Relaxed structures from a DFT study of Mo(C6H6)2 adsorbed on Mo(110) precovered with 1.1 C6H6 per nm²

They can include metastable forms and reference structures, such as a clean host or a free molecule. Learned potentials proposed many of the starting structures, and made any amorphous part.

A slab (C24H24Mo101), relaxed in rev-vdW-DF2 with the first 50 atoms held:
149
Lattice="13.6343 0 0 -4.5448 12.8545 0 0 0 27.5" pbc="T T F"
Mo 0 0 6
Mo 2.727 0 6
Mo 5.454 0 6
Mo 8.181 0 6
Mo 10.907 0 6
Mo -0.909 2.571 6
Mo 1.818 2.571 6
Mo 4.545 2.571 6
Mo 7.272 2.571 6
Mo 9.998 2.571 6
Mo -1.818 5.142 6
Mo 0.909 5.142 6
Mo 3.636 5.142 6
Mo 6.363 5.142 6
Mo 9.089 5.142 6
Mo -2.727 7.713 6
Mo 0 7.713 6
Mo 2.727 7.713 6
Mo 5.454 7.713 6
Mo 8.181 7.713 6
Mo -3.636 10.284 6
Mo -0.909 10.284 6
Mo 1.818 10.284 6
Mo 4.545 10.284 6
Mo 7.272 10.284 6
Mo 0.909 1.286 8.226
Mo 3.636 1.286 8.226
Mo 6.363 1.286 8.226
Mo 9.089 1.286 8.226
Mo 11.816 1.286 8.226
Mo 0 3.856 8.226
Mo 2.727 3.856 8.226
Mo 5.454 3.856 8.226
Mo 8.181 3.856 8.226
Mo 10.907 3.856 8.226
Mo -0.909 6.427 8.226
Mo 1.818 6.427 8.226
Mo 4.545 6.427 8.226
Mo 7.272 6.427 8.226
Mo 9.999 6.427 8.226
Mo -1.818 8.998 8.226
Mo 0.909 8.998 8.226
Mo 3.636 8.998 8.226
Mo 6.363 8.998 8.226
Mo 9.089 8.998 8.226
Mo -2.727 11.569 8.226
Mo 0 11.569 8.226
Mo 2.727 11.569 8.226
Mo 5.454 11.569 8.226
Mo 8.181 11.569 8.226
Mo 1.825 2.566 10.446
Mo 10.006 2.566 10.448
Mo 3.649 5.148 10.447
Mo 11.806 5.152 10.448
Mo 0.005 7.699 10.435
Mo 1.824 10.281 10.44
Mo 4.53 10.299 10.447
Mo 9.085 12.846 10.448
Mo 3.641 12.851 10.435
Mo 2.707 0.002 10.452
Mo 5.448 0.003 10.475
Mo -0.895 2.567 10.462
Mo 4.54 2.585 10.458
Mo 7.283 2.565 10.465
Mo 0.929 5.132 10.469
Mo 6.366 5.126 10.451
Mo 9.08 5.147 10.471
Mo 2.712 7.716 10.46
Mo 5.448 7.714 10.473
Mo 8.187 7.707 10.458
Mo 10.899 7.723 10.472
Mo -3.619 10.29 10.451
Mo -0.897 10.267 10.467
Mo 7.287 10.277 10.458
Mo 6.363 12.85 10.459
Mo 6.402 1.283 12.57
Mo 9.1 1.275 12.597
Mo 11.806 1.287 12.591
Mo 5.472 3.843 12.589
Mo 8.207 3.832 12.584
Mo 10.93 3.815 12.597
Mo -0.046 3.887 12.611
Mo -0.881 6.416 12.568
Mo 1.841 6.421 12.588
Mo 4.547 6.403 12.555
Mo -1.805 8.974 12.58
Mo 6.335 9.038 12.573
Mo -2.716 11.556 12.58
Mo -0.036 11.574 12.582
Mo 5.466 11.572 12.587
Mo 8.179 11.589 12.57
Mo 0.928 1.286 12.686
Mo 3.675 1.262 12.747
Mo 2.732 3.841 12.685
Mo 7.292 6.424 12.68
Mo 10.06 6.379 12.703
Mo 0.923 8.996 12.692
Mo 9.086 8.988 12.677
Mo 2.744 11.545 12.691
Mo 3.661 8.978 12.756
C 7.516 8.204 14.533
C 1.145 3.081 14.619
C 1.086 10.734 14.617
H 6.631 8.842 14.786
C 2.154 0.836 14.886
C 3.484 1.42 14.937
C 0.979 1.652 14.876
C 3.602 2.869 14.858
H 0.259 3.708 14.872
C 2.439 3.708 14.874
C 8.544 5.927 14.913
C 7.358 6.773 14.927
C 10.007 7.995 14.884
C 2.115 8.496 14.862
C 8.813 8.833 14.922
C 3.44 9.096 14.949
C 0.931 9.306 14.88
C 3.539 10.545 14.908
H 0.19 11.349 14.858
C 2.375 11.375 14.879
C 9.87 6.54 15.008
H -2.657 8.44 15.139
H 4.555 3.303 15.187
H 8.45 4.867 15.171
H 6.378 6.354 15.175
H 2.024 7.453 15.193
H 8.88 9.898 15.162
H 4.482 10.99 15.244
H -2.488 12.65 15.218
H 0.053 1.282 15.321
H 2.488 4.699 15.33
H 10.73 5.932 15.295
H 0.018 8.925 15.341
H 2.412 12.373 15.32
H 4.284 0.861 15.428
H 4.232 8.534 15.45
Mo 8.602 7.45 16.694
C 7.357 8.325 18.349
H 6.467 8.947 18.254
H 8.748 10.013 18.342
H 6.252 6.437 18.355
C 7.238 6.901 18.414
C 8.653 8.928 18.408
H 8.3 5 18.508
C 8.394 6.086 18.5
H 10.584 6.071 18.474
C 9.69 6.696 18.47
C 9.816 8.123 18.492
H -2.83 8.587 18.497

A slab (C24H24Mo101), relaxed in rev-vdW-DF2 with the first 50 atoms held:
149
Lattice="13.6343 0 0 -4.5448 12.8545 0 0 0 27.5" pbc="T T F"
Mo 0 0 6
Mo 2.727 0 6
Mo 5.454 0 6
Mo 8.181 0 6
Mo 10.907 0 6
Mo -0.909 2.571 6
Mo 1.818 2.571 6
Mo 4.545 2.571 6
Mo 7.272 2.571 6
Mo 9.998 2.571 6
Mo -1.818 5.142 6
Mo 0.909 5.142 6
Mo 3.636 5.142 6
Mo 6.363 5.142 6
Mo 9.089 5.142 6
Mo -2.727 7.713 6
Mo 0 7.713 6
Mo 2.727 7.713 6
Mo 5.454 7.713 6
Mo 8.181 7.713 6
Mo -3.636 10.284 6
Mo -0.909 10.284 6
Mo 1.818 10.284 6
Mo 4.545 10.284 6
Mo 7.272 10.284 6
Mo 0.909 1.286 8.226
Mo 3.636 1.286 8.226
Mo 6.363 1.286 8.226
Mo 9.089 1.286 8.226
Mo 11.816 1.286 8.226
Mo 0 3.856 8.226
Mo 2.727 3.856 8.226
Mo 5.454 3.856 8.226
Mo 8.181 3.856 8.226
Mo 10.907 3.856 8.226
Mo -0.909 6.427 8.226
Mo 1.818 6.427 8.226
Mo 4.545 6.427 8.226
Mo 7.272 6.427 8.226
Mo 9.999 6.427 8.226
Mo -1.818 8.998 8.226
Mo 0.909 8.998 8.226
Mo 3.636 8.998 8.226
Mo 6.363 8.998 8.226
Mo 9.089 8.998 8.226
Mo -2.727 11.569 8.226
Mo 0 11.569 8.226
Mo 2.727 11.569 8.226
Mo 5.454 11.569 8.226
Mo 8.181 11.569 8.226
Mo 7.278 2.568 10.44
Mo 9.984 2.586 10.447
Mo 0.904 5.133 10.448
Mo 9.095 5.138 10.435
Mo -2.719 7.707 10.448
Mo 2.734 7.708 10.447
Mo -0.92 10.294 10.449
Mo 4.558 10.29 10.447
Mo 0.914 12.841 10.435
Mo 2.718 0.011 10.472
Mo 8.165 0.003 10.459
Mo 10.901 0.002 10.472
Mo -0.894 2.564 10.458
Mo 1.835 2.577 10.451
Mo 4.556 2.554 10.467
Mo 3.616 5.144 10.451
Mo 6.357 5.145 10.475
Mo 11.816 5.137 10.459
Mo 0.014 7.708 10.462
Mo 5.449 7.727 10.458
Mo 8.192 7.707 10.465
Mo 1.837 10.274 10.469
Mo 7.275 10.268 10.45
Mo 9.989 10.289 10.471
Mo -4.539 12.849 10.457
Mo 3.649 1.262 12.58
Mo 11.789 1.325 12.572
Mo 2.738 3.844 12.581
Mo -0.002 3.876 12.57
Mo 5.418 3.861 12.582
Mo 10.92 3.859 12.587
Mo -0.92 6.428 12.59
Mo 7.311 6.425 12.57
Mo 10.008 6.417 12.597
Mo -1.795 8.957 12.597
Mo 0.862 9.028 12.611
Mo 6.381 8.984 12.588
Mo 9.116 8.974 12.585
Mo 5.456 11.544 12.554
Mo 0.028 11.558 12.568
Mo 2.75 11.563 12.588
Mo 0.906 1.275 12.677
Mo 6.377 1.284 12.691
Mo 8.197 3.832 12.692
Mo 1.836 6.427 12.684
Mo 4.584 6.404 12.748
Mo 3.64 8.982 12.687
Mo -2.667 11.519 12.705
Mo 8.2 11.566 12.678
Mo 9.115 1.264 12.755
C 12.968 0.492 14.531
C 6.543 3.021 14.617
C 2.051 8.218 14.619
H 12.084 1.132 14.783
C 1.822 0.278 14.893
C 7.567 0.78 14.861
C 0.631 1.118 14.921
C 8.893 1.378 14.949
C 6.385 1.593 14.88
C 8.995 2.827 14.909
H 5.647 3.636 14.859
C 7.832 3.659 14.881
C 3.058 5.972 14.883
C 4.389 6.555 14.937
C 1.884 6.789 14.875
C 4.507 8.004 14.862
H 1.166 8.847 14.872
C 3.346 8.845 14.876
C 9.446 11.067 14.903
C 8.26 11.915 14.923
C -2.862 11.679 15.009
H 2.792 0.721 15.149
H 0.697 2.181 15.169
H 9.938 3.27 15.247
H 2.96 4.931 15.213
H 5.461 8.436 15.191
H 9.351 10.007 15.164
H 7.279 11.496 15.166
H 2.93 12.592 15.19
H 5.47 1.213 15.337
H 7.871 4.654 15.329
H 0.958 6.42 15.32
H 3.395 9.834 15.333
H -2.003 11.068 15.297
H 9.686 0.813 15.446
H 5.188 5.995 15.429
Mo -4.137 12.585 16.693
H 12.091 1.468 18.247
C 12.896 0.739 18.346
H 7.019 11.867 18.325
C 0.626 1.177 18.41
H 0.859 2.242 18.357
C 8.056 12.199 18.401
C 1.674 0.229 18.519
H 2.713 0.563 18.535
H 8.868 10.175 18.466
H -2.362 10.955 18.485
C 9.099 11.241 18.468
C -3.171 11.687 18.478

A slab (C24H24Mo101), relaxed in rev-vdW-DF2 with the first 50 atoms held:
149
Lattice="13.6343 0 0 -4.5448 12.8545 0 0 0 27.5" pbc="T T F"
Mo 0 0 6
Mo 2.727 0 6
Mo 5.454 0 6
Mo 8.181 0 6
Mo 10.907 0 6
Mo -0.909 2.571 6
Mo 1.818 2.571 6
Mo 4.545 2.571 6
Mo 7.272 2.571 6
Mo 9.998 2.571 6
Mo -1.818 5.142 6
Mo 0.909 5.142 6
Mo 3.636 5.142 6
Mo 6.363 5.142 6
Mo 9.089 5.142 6
Mo -2.727 7.713 6
Mo 0 7.713 6
Mo 2.727 7.713 6
Mo 5.454 7.713 6
Mo 8.181 7.713 6
Mo -3.636 10.284 6
Mo -0.909 10.284 6
Mo 1.818 10.284 6
Mo 4.545 10.284 6
Mo 7.272 10.284 6
Mo 0.909 1.286 8.226
Mo 3.636 1.286 8.226
Mo 6.363 1.286 8.226
Mo 9.089 1.286 8.226
Mo 11.816 1.286 8.226
Mo 0 3.856 8.226
Mo 2.727 3.856 8.226
Mo 5.454 3.856 8.226
Mo 8.181 3.856 8.226
Mo 10.907 3.856 8.226
Mo -0.909 6.427 8.226
Mo 1.818 6.427 8.226
Mo 4.545 6.427 8.226
Mo 7.272 6.427 8.226
Mo 9.999 6.427 8.226
Mo -1.818 8.998 8.226
Mo 0.909 8.998 8.226
Mo 3.636 8.998 8.226
Mo 6.363 8.998 8.226
Mo 9.089 8.998 8.226
Mo -2.727 11.569 8.226
Mo 0 11.569 8.226
Mo 2.727 11.569 8.226
Mo 5.454 11.569 8.226
Mo 8.181 11.569 8.226
Mo 8.177 0.003 10.444
Mo 1.823 2.568 10.444
Mo 9.998 2.572 10.433
Mo 3.635 5.141 10.449
Mo 6.357 5.132 10.443
Mo 0.002 7.713 10.443
Mo 1.819 10.29 10.446
Mo -4.543 12.849 10.44
Mo 2.712 0.005 10.457
Mo 10.893 0.013 10.466
Mo -0.894 2.554 10.462
Mo 4.546 2.577 10.461
Mo 7.295 2.565 10.463
Mo 0.922 5.13 10.458
Mo 11.812 5.139 10.452
Mo 9.075 5.151 10.473
Mo 2.727 7.716 10.46
Mo 5.463 7.702 10.455
Mo 8.183 7.712 10.463
Mo 10.898 7.716 10.465
Mo -3.626 10.285 10.452
Mo -0.902 10.277 10.459
Mo 4.526 10.299 10.455
Mo 7.274 10.287 10.459
Mo 0.912 12.852 10.458
Mo 11.819 1.285 12.544
Mo 3.643 1.275 12.636
Mo 6.36 1.297 12.636
Mo 10.924 3.837 12.559
Mo 5.49 3.879 12.55
Mo 8.194 3.886 12.561
Mo -0.876 6.426 12.583
Mo 4.535 6.429 12.574
Mo 1.803 6.465 12.567
Mo -1.793 8.977 12.582
Mo 0.91 8.985 12.6
Mo 3.634 8.963 12.569
Mo 6.302 9.036 12.591
Mo -2.724 11.528 12.563
Mo -0.041 11.538 12.558
Mo 8.189 11.582 12.558
Mo 0.902 1.264 12.722
Mo 9.101 1.304 12.732
Mo -0.005 3.87 12.655
Mo 2.735 3.877 12.722
Mo 10.062 6.393 12.708
Mo 7.273 6.451 12.677
Mo 9.086 8.975 12.676
Mo 2.714 11.554 12.723
Mo 5.464 11.562 12.655
C 7.505 8.196 14.543
C 6.738 0.127 14.784
C 2.415 1.254 14.791
C 7.582 1.314 14.799
C 3.256 2.444 14.777
C 0.394 2.692 14.794
C 1.235 3.881 14.797
H 6.614 8.827 14.796
C 4.212 11.546 14.8
C 5.058 12.731 14.798
C 9.012 1.186 14.947
C 0.986 1.384 14.939
C 2.666 3.753 14.934
C 8.523 5.913 14.882
C 7.338 6.763 14.92
C 9.996 7.975 14.885
C 8.806 8.816 14.921
C 2.783 11.673 14.938
C 9.851 6.521 15.006
H 5.704 0.232 15.126
H 2.856 0.317 15.139
H 4.29 2.34 15.122
H 7.137 2.251 15.145
H -0.638 2.801 15.138
H 0.794 4.817 15.149
H 8.426 4.851 15.141
H -2.669 8.414 15.149
H 4.65 10.606 15.145
H 6.089 12.619 15.146
H 6.356 6.348 15.167
H 8.878 9.879 15.168
H 10.709 5.909 15.292
H 0.423 0.592 15.431
H 9.575 1.976 15.445
H 3.228 4.543 15.431
H 2.217 10.881 15.426
Mo 8.576 7.417 16.691
H 6.04 6.968 18.325
H 6.838 9.348 18.269
H 7.693 5.078 18.443
C 7.108 7.183 18.401
C 7.558 8.534 18.361
C 8.963 8.818 18.411
H 9.313 9.85 18.364
H 10.168 5.587 18.472
C 8.04 6.112 18.45
C 9.445 6.404 18.472
C 9.899 7.756 18.511
H -2.665 7.972 18.519

A slab (C24H24Mo101), relaxed in rev-vdW-DF2 with the first 50 atoms held:
149
Lattice="13.6343 0 0 -4.5448 12.8545 0 0 0 27.5" pbc="T T F"
Mo 0 0 6
Mo 2.727 0 6
Mo 5.454 0 6
Mo 8.181 0 6
Mo 10.907 0 6
Mo -0.909 2.571 6
Mo 1.818 2.571 6
Mo 4.545 2.571 6
Mo 7.272 2.571 6
Mo 9.998 2.571 6
Mo -1.818 5.142 6
Mo 0.909 5.142 6
Mo 3.636 5.142 6
Mo 6.363 5.142 6
Mo 9.089 5.142 6
Mo -2.727 7.713 6
Mo 0 7.713 6
Mo 2.727 7.713 6
Mo 5.454 7.713 6
Mo 8.181 7.713 6
Mo -3.636 10.284 6
Mo -0.909 10.284 6
Mo 1.818 10.284 6
Mo 4.545 10.284 6
Mo 7.272 10.284 6
Mo 0.909 1.286 8.226
Mo 3.636 1.286 8.226
Mo 6.363 1.286 8.226
Mo 9.089 1.286 8.226
Mo 11.816 1.286 8.226
Mo 0 3.856 8.226
Mo 2.727 3.856 8.226
Mo 5.454 3.856 8.226
Mo 8.181 3.856 8.226
Mo 10.907 3.856 8.226
Mo -0.909 6.427 8.226
Mo 1.818 6.427 8.226
Mo 4.545 6.427 8.226
Mo 7.272 6.427 8.226
Mo 9.999 6.427 8.226
Mo -1.818 8.998 8.226
Mo 0.909 8.998 8.226
Mo 3.636 8.998 8.226
Mo 6.363 8.998 8.226
Mo 9.089 8.998 8.226
Mo -2.727 11.569 8.226
Mo 0 11.569 8.226
Mo 2.727 11.569 8.226
Mo 5.454 11.569 8.226
Mo 8.181 11.569 8.226
Mo 8.186 0.003 10.444
Mo 1.815 2.577 10.446
Mo 6.364 5.134 10.442
Mo 3.642 5.152 10.447
Mo -0.002 7.702 10.438
Mo -3.624 10.29 10.444
Mo 1.82 10.277 10.447
Mo 4.53 10.3 10.447
Mo 9.079 12.849 10.446
Mo 2.715 0.009 10.457
Mo 10.904 0 10.467
Mo -0.898 2.558 10.45
Mo 4.539 2.575 10.464
Mo 7.276 2.569 10.461
Mo 10.001 2.569 10.45
Mo -1.81 5.139 10.468
Mo 0.936 5.137 10.464
Mo 9.079 5.152 10.461
Mo 2.703 7.716 10.469
Mo 5.442 7.716 10.472
Mo 8.187 7.708 10.457
Mo 10.895 7.721 10.465
Mo -0.899 10.271 10.47
Mo 7.282 10.279 10.458
Mo 0.921 12.841 10.456
Mo 3.696 1.253 12.613
Mo 6.367 1.301 12.587
Mo 9.086 1.288 12.592
Mo 11.798 1.293 12.594
Mo 8.19 3.842 12.583
Mo 10.897 3.833 12.568
Mo 5.465 3.858 12.581
Mo -0.901 6.438 12.555
Mo 1.816 6.425 12.587
Mo 4.552 6.397 12.556
Mo -1.81 8.983 12.578
Mo 6.329 9.04 12.571
Mo -2.729 11.56 12.576
Mo -0.056 11.602 12.61
Mo 5.465 11.576 12.592
Mo 8.187 11.58 12.567
Mo 0.9 1.295 12.674
Mo 2.723 3.842 12.692
Mo 7.294 6.43 12.675
Mo 10.049 6.388 12.718
Mo 0.918 9.008 12.699
Mo 9.082 8.984 12.674
Mo 2.735 11.556 12.681
Mo -0.018 3.87 12.754
Mo 3.657 8.976 12.754
C 7.5 8.21 14.535
C 2.52 2.055 14.615
C 1.116 10.784 14.614
H 6.614 8.848 14.783
C 1.229 1.417 14.865
H 3.41 1.43 14.863
C 0.062 2.248 14.87
C 2.678 3.48 14.887
C 0.172 3.696 14.947
C 1.497 4.288 14.902
C 8.529 5.934 14.911
C 7.342 6.779 14.922
C 9.989 8.006 14.893
C 2.14 8.55 14.898
C 8.795 8.842 14.921
C 3.466 9.142 14.949
C 0.959 9.358 14.889
C 3.571 10.592 14.879
H 0.225 11.41 14.859
C 2.406 11.422 14.871
C 9.853 6.552 15.019
H 12.748 1.806 15.199
H 8.435 4.875 15.174
H 1.584 5.322 15.247
H 6.363 6.36 15.171
H 2.053 7.516 15.244
H -2.677 8.452 15.152
H 8.862 9.908 15.157
H 4.519 11.037 15.206
H 1.19 0.42 15.309
H 3.602 3.853 15.334
H 10.713 5.946 15.309
H 0.04 8.984 15.343
H 2.444 12.42 15.312
H -0.634 4.255 15.426
H 4.263 8.584 15.447
Mo 8.578 7.465 16.697
H 6.191 8.535 18.248
C 7.186 8.101 18.35
H 8.209 10.026 18.315
H 6.474 6.026 18.359
C 7.348 6.676 18.411
C 8.333 8.944 18.399
H 8.768 5.029 18.545
C 8.645 6.113 18.529
H 10.792 6.524 18.504
C 9.792 6.961 18.491
C 9.638 8.388 18.462
H -3.119 9.037 18.459

A slab (C24H24Mo101), relaxed in rev-vdW-DF2 with the first 50 atoms held:
149
Lattice="13.6343 0 0 -4.5448 12.8545 0 0 0 27.5" pbc="T T F"
Mo 0 0 6
Mo 2.727 0 6
Mo 5.454 0 6
Mo 8.181 0 6
Mo 10.907 0 6
Mo -0.909 2.571 6
Mo 1.818 2.571 6
Mo 4.545 2.571 6
Mo 7.272 2.571 6
Mo 9.998 2.571 6
Mo -1.818 5.142 6
Mo 0.909 5.142 6
Mo 3.636 5.142 6
Mo 6.363 5.142 6
Mo 9.089 5.142 6
Mo -2.727 7.713 6
Mo 0 7.713 6
Mo 2.727 7.713 6
Mo 5.454 7.713 6
Mo 8.181 7.713 6
Mo -3.636 10.284 6
Mo -0.909 10.284 6
Mo 1.818 10.284 6
Mo 4.545 10.284 6
Mo 7.272 10.284 6
Mo 0.909 1.286 8.226
Mo 3.636 1.286 8.226
Mo 6.363 1.286 8.226
Mo 9.089 1.286 8.226
Mo 11.816 1.286 8.226
Mo 0 3.856 8.226
Mo 2.727 3.856 8.226
Mo 5.454 3.856 8.226
Mo 8.181 3.856 8.226
Mo 10.907 3.856 8.226
Mo -0.909 6.427 8.226
Mo 1.818 6.427 8.226
Mo 4.545 6.427 8.226
Mo 7.272 6.427 8.226
Mo 9.999 6.427 8.226
Mo -1.818 8.998 8.226
Mo 0.909 8.998 8.226
Mo 3.636 8.998 8.226
Mo 6.363 8.998 8.226
Mo 9.089 8.998 8.226
Mo -2.727 11.569 8.226
Mo 0 11.569 8.226
Mo 2.727 11.569 8.226
Mo 5.454 11.569 8.226
Mo 8.181 11.569 8.226
Mo 0.011 0.007 10.449
Mo 4.548 2.565 10.443
Mo -1.813 5.139 10.45
Mo 0.903 5.143 10.446
Mo 0.001 7.709 10.449
Mo 5.448 7.701 10.444
Mo 1.824 10.284 10.446
Mo 7.281 10.282 10.442
Mo 5.44 0.002 10.454
Mo 8.162 0.015 10.453
Mo 1.827 2.562 10.473
Mo 7.264 2.586 10.461
Mo 10.002 2.564 10.45
Mo 12.724 2.566 10.457
Mo 3.645 5.135 10.468
Mo 6.382 5.149 10.451
Mo 9.099 5.129 10.465
Mo 2.725 7.717 10.452
Mo 8.164 7.71 10.462
Mo 10.895 7.72 10.466
Mo -3.636 10.297 10.454
Mo -0.895 10.28 10.464
Mo 4.558 10.282 10.455
Mo -1.819 12.837 10.455
Mo 6.372 12.844 10.46
Mo 0.899 1.292 12.58
Mo 9.13 1.274 12.584
Mo 11.815 1.29 12.591
Mo 8.213 3.835 12.598
Mo 0 3.861 12.606
Mo 2.683 3.912 12.616
Mo 10.928 3.853 12.612
Mo -0.896 6.417 12.61
Mo 1.809 6.425 12.601
Mo 4.537 6.449 12.565
Mo 7.294 6.419 12.58
Mo 10.036 6.394 12.584
Mo -1.783 8.979 12.585
Mo 0.911 8.98 12.613
Mo 3.611 8.989 12.584
Mo 0.026 11.547 12.59
Mo 2.738 11.536 12.582
Mo -2.706 11.558 12.579
Mo 5.401 11.581 12.606
Mo 3.662 1.282 12.679
Mo 6.395 1.26 12.733
Mo 5.461 3.861 12.674
Mo 6.357 8.999 12.673
Mo 9.128 8.977 12.73
Mo 8.19 11.544 12.673
C 3.942 3.179 14.605
C 6.502 10.659 14.616
C 6.392 2.934 14.832
C 7.526 8.416 14.827
C 7.799 11.301 14.843
C 4.923 0.919 14.898
C 6.257 1.486 14.923
C 3.76 1.749 14.854
H 3.064 3.815 14.867
C 5.24 3.787 14.87
C 8.852 9.012 14.914
C 6.349 9.233 14.875
C 8.962 10.456 14.857
H 5.615 11.282 14.878
H 7.356 3.358 15.146
H 7.437 7.365 15.138
H -3.729 10.879 15.21
H 2.842 1.408 15.329
H 5.307 4.785 15.305
H 5.421 8.842 15.296
H 7.831 12.272 15.343
H 0.269 12.744 15.253
H 7.06 0.914 15.392
H 9.662 8.439 15.371
H 0.814 0.138 15.807
H -1.822 11.389 16.193
C 1.376 0.169 16.747
C -2.086 12.125 16.961
H 7.679 10.561 17.367
H 0.205 1.816 17.568
C 1.04 1.133 17.737
H 9.619 9.027 17.772
C -1.339 12.19 18.167
C 8.245 10.636 18.297
H -0.516 11.492 18.337
C 9.347 9.768 18.526
Mo -3.536 11.917 18.706
C 1.784 1.193 18.947
H 7.07 12.303 19.072
C 2.867 0.295 19.162
C 7.904 11.624 19.26
H 1.517 1.92 19.716
C 10.106 9.882 19.724
H -2.673 9.225 19.893
H 3.429 0.334 20.096
C 8.659 11.737 20.46
C 9.758 10.864 20.693
H 8.406 12.503 21.195
H -3.286 10.962 21.606
